Relaxed point defects in BaAgAsS3 (P21/c)

Each is one defect in a periodic cell, named by the atoms that it adds and removes. Nearby atoms may have rearranged, and its site needn't be the most stable one. Unless it was free, the lattice is the bulk crystal's, which may come from another functional.

P in place of one S atom (Ag12As12Ba12PS35, charge +1), relaxed in r2SCAN+rVV10:
72
Lattice="0 -10.007 0 -9.6083 0 8.2282 -11.9984 0 -8.0429" pbc="T T T"
Ba -12.311 -2.545 -6.993
As -9.538 -9.997 -5.647
Ba -12.994 -7.744 -5.028
S -11.426 -0.6 -4.564
S -11.564 -4.608 -4.312
Ag -9.907 -2.728 -4.057
S -7.638 -5.595 -3.788
Ag -16.561 -7.438 -3.719
S -14.906 -5.482 -3.651
Ag -9.207 -7.484 -3.599
S -15.044 -9.451 -3.079
S -7.777 -9.504 -3.082
Ba -6.212 -2.319 -3.017
Ba -13.552 -2.405 -2.935
S -11.327 -7.451 -2.317
S -4.007 -7.373 -2.33
As -3.649 -5.117 -2.261
As -10.92 -5.193 -2.214
S -18.588 -7.263 -2.135
As -18.114 -5.043 -2.112
As -9.509 -0.211 -1.665
S -9.067 -2.451 -1.634
S -16.377 -2.316 -1.57
As -16.743 -0.062 -1.644
Ba -6.841 -7.382 -0.898
Ba -14.138 -7.338 -0.906
S -5.373 -4.474 -0.863
S -12.618 -4.51 -0.792
S -19.845 -4.218 -0.718
S -12.7 -0.517 -0.223
S -5.491 -0.468 -0.239
Ag -11.138 -2.524 -0.107
Ag -3.913 -2.484 -0.091
Ag -10.42 -7.566 0.119
Ag -18.272 -2.431 0.136
Ag -3.297 -7.476 0.161
S -1.664 -9.46 0.258
S -19.832 -0.176 0.325
S -8.845 -9.568 0.388
S -16.023 -9.518 0.427
Ag -17.674 -7.496 0.398
S -8.983 -5.576 0.904
S -16.152 -5.552 0.98
S -1.83 -5.474 0.953
Ba -14.658 -2.679 1.111
Ba -7.431 -2.707 1.052
P -19.793 -8.21 1.298
S -12.441 -7.673 1.76
S -5.256 -7.619 1.808
As -12.045 -9.92 1.861
As -4.865 -9.873 1.862
As -10.743 -4.888 2.227
As -3.574 -4.844 2.326
S -10.346 -2.649 2.347
As -17.912 -4.998 2.355
S -3.165 -2.596 2.389
S -17.529 -2.736 2.539
Ba -8.122 -7.674 3.141
Ba -15.27 -7.724 3.174
S -6.611 -0.521 3.222
S -13.764 -0.566 3.282
S -6.74 -4.487 3.83
S -13.915 -4.53 3.884
Ag -5.163 -2.477 4.035
Ag -12.306 -2.542 4.059
Ag -11.666 -7.502 4.175
S -10.106 -5.451 4.33
Ba -8.721 -2.266 5.026
S -10.151 -9.393 5.107
As -11.925 -0.087 6.418
S -11.506 -2.333 6.517
Ba -9.621 -6.933 7.067

P in place of one S atom (Ag12As12Ba12PS35, charge +3), loosely relaxed in r2SCAN+rVV10:
72
Lattice="0 -10.007 0 -9.6083 0 8.2282 -11.9984 0 -8.0429" pbc="T T T"
Ba -12.322 -2.561 -7.037
As -9.169 -0.234 -5.496
Ba -13.035 -7.687 -4.984
S -11.248 -0.539 -4.727
S -11.644 -4.628 -4.286
Ag -9.952 -2.835 -4.063
Ag -16.551 -7.421 -3.713
S -7.517 -5.604 -3.645
S -14.942 -5.44 -3.625
S -8.029 -9.522 -3.499
Ag -9.239 -7.29 -3.35
S -15.134 -9.43 -2.99
Ba -6.207 -2.304 -3.014
Ba -13.565 -2.357 -2.943
S -11.405 -7.453 -2.284
S -3.935 -7.335 -2.263
As -10.998 -5.183 -2.176
As -3.604 -5.069 -2.22
S -18.578 -7.214 -2.107
As -18.104 -4.97 -2.088
S -9.122 -2.441 -1.685
As -9.703 -0.265 -1.722
As -16.788 -0.088 -1.56
S -16.412 -2.305 -1.492
Ba -14.133 -7.331 -0.854
Ba -6.769 -7.345 -0.872
S -12.678 -4.46 -0.761
S -5.34 -4.426 -0.839
S -19.858 -4.269 -0.719
S -5.497 -0.418 -0.274
S -19.766 -0.336 -0.258
S -12.829 -0.492 -0.191
Ag -11.172 -2.441 -0.133
Ag -3.896 -2.414 -0.076
Ag -10.394 -7.543 0.136
S -8.858 -9.566 0.192
Ag -3.259 -7.488 0.224
Ag -18.372 -2.437 0.247
S -1.561 -9.427 0.284
Ag -17.691 -7.497 0.253
S -16.14 -9.467 0.556
S -8.978 -5.554 0.891
P -19.587 -8.78 1.004
S -16.143 -5.66 1.031
S -1.821 -5.459 0.984
Ba -7.437 -2.691 1.041
Ba -14.649 -2.78 1.169
As -4.883 -9.847 1.848
S -12.395 -7.659 1.776
S -5.244 -7.585 1.836
As -12.077 -9.916 1.877
As -10.736 -4.859 2.228
As -3.582 -4.796 2.339
S -10.351 -2.615 2.313
S -3.161 -2.551 2.4
As -17.881 -5.21 2.482
S -17.57 -2.982 2.552
Ba -8.129 -7.636 3.147
S -6.64 -0.491 3.186
Ba -15.132 -7.682 3.266
S -13.795 -0.567 3.277
S -13.894 -4.508 3.921
S -6.713 -4.459 3.851
Ag -12.279 -2.512 4.051
Ag -5.168 -2.41 4.059
Ag -11.639 -7.442 4.185
S -10.092 -5.399 4.335
Ba -8.742 -2.257 5.004
S -10.174 -9.365 5.058
As -11.889 -0.035 6.431
S -11.515 -2.286 6.508
Ba -9.622 -6.935 7.069

P in place of one S atom (Ag12As12Ba12PS35, atomic moments summing to 0.6 μB), relaxed in r2SCAN+rVV10:
72
Lattice="0 -10.007 0 -9.6083 0 8.2282 -11.9984 0 -8.0429" pbc="T T T"
Ba -12.273 -2.754 -7.058
As -9.909 -9.793 -6.327
P -9.959 -7.558 -6.289
Ba -12.919 -7.681 -4.925
S -11.485 -0.587 -4.884
S -11.511 -4.496 -4.247
Ag -9.912 -2.485 -4.107
Ag -9.275 -7.526 -3.933
Ag -16.452 -7.485 -3.833
S -14.867 -5.48 -3.652
S -7.671 -5.477 -3.71
S -14.97 -9.462 -3.068
S -7.783 -9.45 -3.065
Ba -13.488 -2.337 -2.954
Ba -6.275 -2.322 -3.026
S -4.091 -7.373 -2.32
S -18.443 -7.369 -2.195
S -11.251 -7.354 -2.225
As -10.86 -5.106 -2.162
As -3.687 -5.128 -2.242
As -18.064 -5.119 -2.11
As -16.708 -0.106 -1.688
As -9.523 -0.105 -1.696
S -16.335 -2.359 -1.59
S -9.127 -2.354 -1.643
Ba -14.125 -7.311 -0.878
Ba -6.934 -7.308 -0.924
S -12.6 -4.454 -0.775
S -5.412 -4.451 -0.843
S -19.8 -4.447 -0.733
S -19.985 -0.523 -0.169
S -12.72 -0.483 -0.182
S -5.522 -0.484 -0.239
Ag -3.929 -2.483 -0.082
Ag -11.131 -2.483 -0.005
Ag -3.266 -7.538 0.118
Ag -18.33 -2.462 0.062
Ag -10.478 -7.518 0.228
S -1.671 -9.527 0.299
Ag -17.726 -7.569 0.314
S -16.058 -9.513 0.392
S -8.881 -9.523 0.396
S -1.788 -5.581 0.906
S -16.187 -5.548 1.032
S -8.987 -5.549 0.98
Ba -14.675 -2.683 1.111
Ba -7.473 -2.679 1.056
As -4.869 -9.896 1.847
S -12.499 -7.644 1.84
S -5.269 -7.647 1.769
As -12.088 -9.889 1.912
As -3.518 -4.898 2.297
As -17.913 -4.882 2.425
As -10.722 -4.891 2.369
S -10.33 -2.641 2.44
S -3.119 -2.65 2.366
S -17.527 -2.619 2.496
Ba -15.368 -7.709 3.209
Ba -8.117 -7.688 3.164
S -6.6 -0.556 3.237
S -13.821 -0.557 3.297
S -6.718 -4.531 3.84
S -13.934 -4.525 3.897
Ag -5.128 -2.53 3.997
Ag -12.345 -2.529 4.069
Ag -11.68 -7.489 4.286
S -10.08 -5.495 4.46
S -10.196 -9.467 5.048
Ba -8.68 -2.34 5.122
As -11.924 -0.123 6.441
S -11.527 -2.373 6.514
Ba -9.307 -7.34 7.218

P in place of one S atom (Ag12As12Ba12PS35, charge +2, atomic moments summing to 0.6 μB), relaxed in r2SCAN+rVV10:
72
Lattice="0 -10.007 0 -9.6083 0 8.2282 -11.9984 0 -8.0429" pbc="T T T"
Ba -12.322 -2.574 -6.987
As -9.419 -0.066 -5.706
Ba -13.004 -7.699 -4.995
S -11.326 -0.542 -4.635
S -11.584 -4.591 -4.307
Ag -9.922 -2.729 -4.056
Ag -16.569 -7.431 -3.721
S -7.597 -5.584 -3.718
S -14.924 -5.47 -3.632
Ag -9.205 -7.421 -3.498
S -7.851 -9.523 -3.195
S -15.08 -9.432 -3.041
Ba -6.194 -2.299 -2.985
Ba -13.524 -2.356 -2.935
S -11.351 -7.437 -2.314
S -3.965 -7.367 -2.298
S -18.633 -7.251 -2.165
As -10.94 -5.177 -2.203
As -3.634 -5.104 -2.228
As -18.136 -5.025 -2.141
As -9.545 -0.215 -1.702
S -9.085 -2.444 -1.649
As -16.75 -0.078 -1.606
S -16.338 -2.312 -1.536
Ba -6.814 -7.409 -0.903
Ba -14.119 -7.323 -0.889
S -12.636 -4.477 -0.794
S -5.359 -4.476 -0.838
S -19.869 -4.247 -0.73
S -12.764 -0.501 -0.205
S -5.486 -0.461 -0.229
Ag -11.147 -2.479 -0.114
Ag -3.91 -2.477 -0.065
Ag -10.419 -7.561 0.116
Ag -17.67 -7.47 0.221
Ag -3.303 -7.5 0.205
Ag -18.199 -2.615 0.159
S -19.758 -0.335 0.193
S -8.856 -9.566 0.337
S -1.603 -9.435 0.283
S -16.081 -9.477 0.485
S -8.994 -5.56 0.876
S -16.176 -5.59 1.014
S -1.846 -5.471 0.979
Ba -7.453 -2.695 1.049
P -19.744 -8.421 1.052
Ba -14.616 -2.738 1.162
S -12.429 -7.662 1.764
S -5.272 -7.611 1.825
As -12.057 -9.914 1.868
As -4.871 -9.865 1.879
As -10.754 -4.872 2.197
As -3.593 -4.819 2.348
S -10.367 -2.631 2.338
As -17.915 -5.037 2.437
S -3.164 -2.576 2.414
S -17.511 -2.798 2.569
Ba -8.167 -7.684 3.105
Ba -15.223 -7.702 3.226
S -6.622 -0.514 3.226
S -13.768 -0.558 3.291
S -6.742 -4.468 3.812
S -13.906 -4.522 3.917
Ag -12.3 -2.526 4.081
Ag -5.166 -2.455 4.066
Ag -11.664 -7.496 4.169
S -10.106 -5.437 4.291
Ba -8.736 -2.264 5.023
S -10.152 -9.382 5.116
As -11.906 -0.07 6.444
S -11.508 -2.32 6.536
Ba -9.709 -6.864 7.014
